Relaxed structures: Fm-3m Ag(111) on P63/mmc Sc2O2S(0001)

13 cells of Ag(111) on 9 of Sc2O2S(0001), with [4-1-3] along [11-20]; the film is strained by +1.7% and +1.7% in the plane and −1.1% along its normal. The learned potential PET-MAD placed the film on the substrate, for up to three pairs of terminations. DFT then relaxed up to 6 Å on each side of the interface, with the rest of the substrate held and the rest of the film rigid, and the same atoms of each slab alone.

The interface (Ag65O54S27Sc54), relaxed in r2SCAN+rVV10:
200
Lattice="10.5821 0 0 -5.2911 9.1644 0 0 0 43.2" pbc="T T F"
O -0.003 2.038 7.121
O 3.525 2.038 7.121
O 7.052 2.038 7.121
O -1.766 5.092 7.121
O 1.761 5.092 7.121
O 5.288 5.092 7.121
O -3.53 8.147 7.121
O -0.003 8.147 7.121
O 3.525 8.147 7.121
Sc 1.76 1.018 7.697
Sc 5.287 1.018 7.697
Sc 8.814 1.018 7.697
Sc -0.004 4.072 7.697
Sc 3.523 4.072 7.697
Sc 7.051 4.072 7.697
Sc -1.768 7.127 7.697
Sc 1.76 7.127 7.697
Sc 5.287 7.127 7.697
S 1.76 3.054 9.481
S 5.287 3.054 9.481
S 8.815 3.054 9.481
S -0.004 6.109 9.481
S 3.523 6.109 9.481
S 7.051 6.109 9.481
S -1.768 9.163 9.481
S 1.76 9.163 9.481
S 5.287 9.163 9.481
Sc 1.76 1.016 11.269
Sc 5.288 1.016 11.269
Sc 8.815 1.016 11.269
Sc -0.003 4.071 11.269
Sc 3.524 4.071 11.269
Sc 7.051 4.071 11.269
Sc -1.767 7.126 11.269
Sc 1.76 7.126 11.269
Sc 5.288 7.126 11.269
O -0.004 2.036 11.784
O 3.523 2.036 11.784
O 7.051 2.036 11.784
O -1.768 5.091 11.784
O 1.76 5.091 11.784
O 5.287 5.091 11.784
O -3.531 8.146 11.784
O -0.004 8.146 11.784
O 3.523 8.146 11.784
O 1.764 1.018 13.415
O 5.291 1.018 13.415
O 8.818 1.018 13.415
O 0 4.073 13.415
O 3.527 4.073 13.415
O 7.055 4.073 13.415
O -1.764 7.128 13.415
O 1.764 7.128 13.415
O 5.291 7.128 13.415
Sc 0 2.036 13.938
Sc 3.527 2.036 13.938
Sc 7.055 2.036 13.938
Sc -1.764 5.091 13.938
Sc 1.764 5.091 13.938
Sc 5.291 5.091 13.938
Sc -3.527 8.146 13.938
Sc 0 8.146 13.938
Sc 3.527 8.146 13.938
S 0 0 15.731
S 3.527 0 15.731
S 7.055 0 15.731
S -1.764 3.055 15.731
S 1.764 3.055 15.731
S 5.291 3.055 15.731
S -3.527 6.11 15.731
S 0 6.11 15.731
S 3.527 6.11 15.731
Sc 0 2.036 17.524
Sc 3.527 2.036 17.524
Sc 7.055 2.036 17.524
Sc -1.764 5.091 17.524
Sc 1.764 5.091 17.524
Sc 5.291 5.091 17.524
Sc -3.527 8.146 17.524
Sc 0 8.146 17.524
Sc 3.527 8.146 17.524
O 1.764 1.018 18.047
O 5.291 1.018 18.047
O 8.818 1.018 18.047
O 0 4.073 18.047
O 3.527 4.073 18.047
O 7.055 4.073 18.047
O -1.764 7.128 18.047
O 1.764 7.128 18.047
O 5.291 7.128 18.047
O 0 2.035 19.673
O 3.528 2.036 19.673
O 7.055 2.037 19.674
O -1.765 5.091 19.673
O 1.764 5.091 19.671
O 5.292 5.092 19.673
O -3.528 8.146 19.675
O -0.001 8.147 19.673
O 3.527 8.147 19.673
Sc 1.764 1.019 20.192
Sc 5.291 1.018 20.192
Sc 8.818 1.018 20.191
Sc 0.001 4.072 20.19
Sc 3.527 4.074 20.19
Sc 7.055 4.073 20.192
Sc -1.764 7.127 20.192
Sc 1.763 7.128 20.19
Sc 5.29 7.128 20.192
S -0.001 0.001 21.986
S 3.529 0.002 21.987
S 7.049 0 21.984
S -1.761 3.05 21.983
S 1.768 3.055 21.978
S 5.294 3.059 21.985
S -0.003 6.106 21.978
S 3.525 6.114 21.979
S 7.055 6.107 21.987
Sc 1.771 1.018 23.772
Sc 5.29 1.024 23.775
Sc 8.815 1.011 23.77
Sc 0.005 4.062 23.761
Sc 3.533 4.084 23.763
Sc 7.061 4.068 23.774
Sc -1.769 7.122 23.771
Sc 1.751 7.128 23.762
Sc 5.289 7.132 23.772
O 0.024 2.036 24.311
O 7.059 2.034 24.298
O 3.535 2.059 24.309
O -1.75 5.069 24.309
O 1.76 5.094 24.302
O 5.279 5.112 24.308
O -3.527 8.146 24.302
O -0.015 8.128 24.308
O 3.504 8.147 24.309
Ag 0.805 2.312 26.802
Ag 3.706 2.943 26.827
Ag -1.209 4.495 26.813
Ag 1.697 5.128 26.766
Ag 4.57 5.779 26.814
Ag -0.305 7.307 26.812
Ag 2.574 7.966 26.831
Ag 2.899 0.186 26.876
Ag 5.787 0.906 26.925
Ag 8.584 1.641 26.909
Ag 6.559 3.708 26.918
Ag -3.201 6.565 26.873
Ag 5.359 8.655 26.873
Ag 1.28 0.68 29.139
Ag -0.751 2.82 29.133
Ag 2.08 3.482 29.093
Ag 4.906 4.164 29.14
Ag 0.077 5.604 29.093
Ag 2.913 6.285 29.098
Ag 5.743 6.994 29.139
Ag -1.95 7.699 29.14
Ag 0.911 8.394 29.143
Ag 4.128 1.349 29.158
Ag 6.979 2.075 29.19
Ag -2.795 4.9 29.152
Ag 3.735 9.132 29.154
Ag 7.403 0.437 31.439
Ag -0.33 1.142 31.439
Ag 2.519 1.847 31.439
Ag 5.368 2.551 31.439
Ag 8.217 3.256 31.439
Ag 0.484 3.961 31.439
Ag 3.333 4.666 31.439
Ag 6.182 5.371 31.439
Ag -1.551 6.076 31.439
Ag 1.298 6.781 31.439
Ag 4.147 7.486 31.439
Ag -3.586 8.191 31.439
Ag -0.737 8.896 31.439
Ag 2.93 0.201 33.758
Ag 5.779 0.906 33.758
Ag 8.628 1.611 33.758
Ag 0.895 2.316 33.758
Ag 3.744 3.021 33.758
Ag 6.593 3.726 33.758
Ag -1.14 4.431 33.758
Ag 1.709 5.136 33.758
Ag 4.558 5.84 33.758
Ag -3.175 6.545 33.758
Ag -0.326 7.25 33.758
Ag 2.523 7.955 33.758
Ag 5.372 8.66 33.758
Ag 1.3 0.672 36.084
Ag 4.149 1.377 36.084
Ag 6.998 2.082 36.084
Ag -0.735 2.787 36.084
Ag 2.114 3.492 36.084
Ag 4.963 4.197 36.084
Ag -2.77 4.902 36.084
Ag 0.079 5.607 36.084
Ag 2.928 6.312 36.084
Ag 5.777 7.017 36.084
Ag -1.956 7.722 36.084
Ag 0.893 8.427 36.084
Ag 3.742 9.132 36.084

The strained slab of Fm-3m Ag(111) alone (Ag65), relaxed in r2SCAN+rVV10:
65
Lattice="10.5821 0 0 -5.2911 9.1644 0 0 0 22.4" pbc="T T F"
Ag 2.906 0.206 6.59
Ag 5.755 0.911 6.59
Ag 8.605 1.615 6.59
Ag 0.87 2.321 6.589
Ag 3.72 3.026 6.59
Ag 6.57 3.73 6.59
Ag -1.164 4.436 6.59
Ag 1.685 5.141 6.59
Ag 4.534 5.845 6.59
Ag -3.199 6.551 6.59
Ag -0.35 7.256 6.59
Ag 2.499 7.961 6.59
Ag 5.349 8.665 6.59
Ag 1.276 0.669 8.89
Ag 4.125 1.373 8.89
Ag 6.974 2.078 8.89
Ag -0.759 2.784 8.89
Ag 2.09 3.488 8.889
Ag 4.939 4.193 8.889
Ag -2.794 4.898 8.89
Ag 0.055 5.603 8.889
Ag 2.904 6.308 8.89
Ag 5.753 7.012 8.89
Ag -1.981 7.718 8.889
Ag 0.868 8.423 8.89
Ag 3.718 9.128 8.89
Ag 7.384 0.433 11.196
Ag -0.349 1.138 11.196
Ag 2.5 1.843 11.196
Ag 5.349 2.548 11.196
Ag 8.198 3.253 11.196
Ag 0.465 3.958 11.196
Ag 3.314 4.662 11.196
Ag 6.163 5.367 11.196
Ag -1.57 6.072 11.196
Ag 1.279 6.777 11.196
Ag 4.128 7.482 11.196
Ag -3.605 8.187 11.196
Ag -0.756 8.892 11.196
Ag 2.911 0.197 13.515
Ag 5.76 0.902 13.515
Ag 8.609 1.607 13.515
Ag 0.876 2.312 13.515
Ag 3.725 3.017 13.515
Ag 6.574 3.722 13.515
Ag -1.159 4.427 13.515
Ag 1.69 5.132 13.515
Ag 4.539 5.837 13.515
Ag -3.194 6.542 13.515
Ag -0.345 7.247 13.515
Ag 2.504 7.951 13.515
Ag 5.353 8.656 13.515
Ag 1.281 0.668 15.841
Ag 4.13 1.373 15.841
Ag 6.979 2.078 15.841
Ag -0.754 2.783 15.841
Ag 2.095 3.488 15.841
Ag 4.944 4.193 15.841
Ag -2.789 4.898 15.841
Ag 0.06 5.603 15.841
Ag 2.909 6.308 15.841
Ag 5.758 7.013 15.841
Ag -1.975 7.718 15.841
Ag 0.874 8.423 15.841
Ag 3.723 9.128 15.841
